Relaxed surfaces of CuO3Sr2K (Pmma)

Miller indices refer to the conventional cell with roughly a = 7.5 Å, b = 3.7 Å, c = 8.7 Å. A slab's termination, or an adsorbate's site, needn't be the most stable one. Unless it was free, the lattice is the bulk crystal's, which may come from another functional.

A (210) slab (8 Cu, 8 K, 24 O and 16 Sr atoms), relaxed in r2SCAN:
56
Lattice="8.7397 0 0 0 10.5981 0 0 0 23.7476" pbc="T T F"
K 1.938 2.657 7.724
K 6.802 7.956 7.724
Cu 8.727 0.007 7.841
O 6.925 0.156 7.816
Cu 0.012 5.306 7.841
O 1.815 5.455 7.816
Sr 6.813 2.643 7.931
Sr 1.927 7.942 7.931
O 6.939 5.158 7.972
O 1.801 10.457 7.972
O 4.498 2.643 8.143
Sr 4.336 5.289 8.053
O 4.241 7.942 8.143
Sr 4.404 10.588 8.053
O 6.956 2.762 10.382
O 1.783 8.061 10.382
Cu 0.015 2.641 10.513
O 4.507 5.283 10.52
Sr 6.912 5.296 10.517
Cu 8.724 7.94 10.513
Sr 1.827 10.595 10.517
O 4.232 10.582 10.52
Sr 4.354 2.634 10.591
K 1.835 5.279 10.562
Sr 4.386 7.934 10.591
K 6.905 10.578 10.562
O 1.804 2.517 10.669
O 6.935 7.816 10.669
O 1.804 0.076 13.078
O 6.935 5.375 13.078
Sr 1.827 2.596 13.231
O 4.232 2.609 13.228
K 6.905 2.613 13.186
Sr 4.386 5.258 13.156
Cu 8.724 5.251 13.235
K 1.835 7.912 13.186
O 4.507 7.908 13.228
Sr 6.912 7.895 13.231
Cu 0.015 10.55 13.235
Sr 4.354 10.557 13.156
O 1.783 5.13 13.365
O 6.956 10.429 13.365
O 4.241 5.249 15.604
O 4.498 10.548 15.604
Sr 4.404 2.604 15.694
Sr 4.336 7.903 15.694
O 1.801 2.734 15.776
Sr 1.927 5.249 15.816
O 6.939 8.033 15.776
Sr 6.813 10.548 15.816
O 6.925 2.437 15.932
Cu 8.727 2.586 15.907
O 1.815 7.736 15.932
Cu 0.012 7.885 15.907
K 6.802 5.235 16.023
K 1.938 10.534 16.023

A (001) slab (4 Cu, 4 K, 12 O and 8 Sr atoms), relaxed in r2SCAN with the first 10 atoms held:
28
Lattice="3.7337 0 0 0 7.5206 0 0 0 30.6605" pbc="T T F"
Cu 0 0 12.278
Cu 0 3.76 12.278
O 0 0.17 14.077
Sr 1.867 1.88 14.138
O 0 3.591 14.077
K 1.867 5.64 14.141
O 1.867 1.88 16.52
Sr 0 0 16.648
Sr 0 3.76 16.648
O 1.867 5.64 16.776
O 1.867 1.88 7.887
Sr 0 0.054 7.967
Sr 0 3.706 7.967
O 1.867 5.64 8.04
Sr 1.867 5.64 10.401
K 1.867 1.88 10.469
O 0 3.929 10.478
O 0 7.351 10.478
K 1.867 1.88 19.146
O 0 3.931 19.217
Sr 1.867 5.64 19.164
O 0 7.35 19.217
Cu 0 0.009 21.016
Cu 0 3.751 21.016
O 0 0.226 22.805
O 0 3.534 22.805
Sr 1.867 1.88 22.908
K 1.867 5.64 23.101

A (310) slab (20 Cu, 20 K, 60 O and 40 Sr atoms), relaxed in r2SCAN:
140
Lattice="13.4916 0 0 0 17.4793 0 0 0 25.9663" pbc="T T F"
K 12.692 6.824 7.607
Sr 12.672 1.977 7.7
O 12.585 4.216 8.036
O 10.401 1.736 8.15
Cu 10.171 8.82 8.234
O 10.12 10.608 8.223
Cu 10.27 17.394 8.19
O 10.186 6.972 8.375
Sr 10.081 12.983 8.429
O 10.102 15.597 8.361
Sr 10.229 4.378 8.462
K 7.562 10.655 8.604
K 7.715 1.933 8.655
Sr 7.738 6.867 8.868
Sr 7.711 15.573 8.887
O 7.723 4.529 9.075
O 7.735 13.239 9.08
O 5.291 6.943 9.261
Cu 5.146 8.738 9.335
O 5.267 15.669 9.268
Cu 5.162 17.47 9.298
O 5.083 1.804 9.436
Sr 5.217 4.425 9.51
O 5.037 10.546 9.505
Sr 5.177 13.146 9.549
K 2.656 6.823 9.815
K 2.612 15.533 9.779
O 0.192 1.697 9.859
Sr 2.68 1.932 9.922
Sr 2.622 10.655 9.998
O 2.674 4.243 10.123
Sr 0.066 4.433 10.238
O 2.661 12.976 10.168
Cu 0.085 17.391 10.179
O 13.427 6.974 10.347
Cu 0.077 8.789 10.332
O 0.217 10.578 10.409
Sr 0.12 13.069 10.564
O 13.482 15.635 10.561
Sr 10.952 15.607 10.735
K 10.892 1.839 10.837
Sr 10.892 6.938 10.807
K 10.964 10.562 10.768
O 10.942 13.218 10.757
O 10.829 4.528 10.869
O 8.385 6.979 11.23
O 8.408 15.689 11.235
Cu 8.316 0.011 11.364
Cu 8.297 8.781 11.386
O 8.206 1.806 11.52
Sr 8.282 4.379 11.464
Sr 8.296 13.083 11.478
O 8.192 10.565 11.593
Sr 5.711 1.829 11.925
O 5.678 4.235 11.942
O 5.709 12.982 11.95
K 5.694 6.911 12.002
Sr 5.708 10.573 11.963
K 5.695 15.657 11.995
O 3.183 1.79 12.287
O 3.206 10.516 12.388
Sr 3.099 4.376 12.537
Cu 3.114 8.714 12.526
Cu 3.094 17.476 12.478
Sr 3.113 13.135 12.598
O 3.011 6.922 12.669
O 3.004 15.691 12.684
K 0.469 1.837 12.854
Sr 0.5 6.902 12.927
O 0.491 4.5 12.961
O 0.513 13.24 13.006
Sr 0.504 15.642 13.039
K 0.535 10.577 13.113
O 11.492 6.951 13.283
O 11.484 15.662 13.297
Sr 11.382 4.395 13.368
Sr 11.396 13.115 13.429
Cu 11.381 17.454 13.44
Cu 11.401 8.736 13.488
O 11.289 1.776 13.578
O 11.312 10.53 13.68
Sr 8.787 1.833 14.003
O 8.786 4.242 14.016
K 8.8 6.917 13.971
Sr 8.785 10.569 14.041
O 8.817 12.975 14.024
K 8.801 15.651 13.964
O 6.303 1.825 14.373
O 6.289 10.546 14.447
Sr 6.199 4.343 14.488
Sr 6.213 13.119 14.502
Cu 6.199 0.041 14.58
Cu 6.179 8.751 14.602
O 6.087 6.95 14.732
O 6.111 15.718 14.736
K 3.603 10.579 15.129
O 3.666 13.268 15.097
K 3.531 1.822 15.198
O 3.553 4.478 15.209
Sr 3.543 6.867 15.232
Sr 3.603 15.678 15.159
Sr 0.883 4.329 15.402
O 1.013 6.895 15.405
Cu 0.927 0.049 15.634
O 0.787 1.838 15.557
O 1.068 15.714 15.619
Sr 0.937 13.173 15.728
O 11.834 4.236 15.798
Cu 0.919 8.651 15.787
O 11.822 12.983 15.844
Sr 11.873 1.915 15.968
Sr 11.816 10.672 16.044
O 0.812 10.436 16.107
K 11.883 6.793 16.187
K 11.839 15.562 16.151
Sr 9.318 4.406 16.418
O 9.459 1.806 16.461
O 9.412 10.544 16.53
Sr 9.279 13.165 16.456
Cu 9.349 17.477 16.631
O 9.229 6.93 16.698
Cu 9.333 8.73 16.668
O 9.204 15.682 16.705
O 6.76 4.499 16.886
O 6.772 13.268 16.892
Sr 6.785 6.834 17.08
Sr 6.757 15.607 17.098
K 6.781 10.672 17.311
K 6.933 1.915 17.362
Sr 4.414 4.243 17.537
Sr 4.267 13.117 17.504
O 4.393 6.858 17.605
O 4.31 15.712 17.591
Cu 4.324 0.081 17.733
O 4.375 1.868 17.744
Cu 4.225 8.654 17.777
O 4.094 10.476 17.817
O 1.91 12.956 17.931
Sr 1.824 10.716 18.267
K 1.803 15.564 18.359
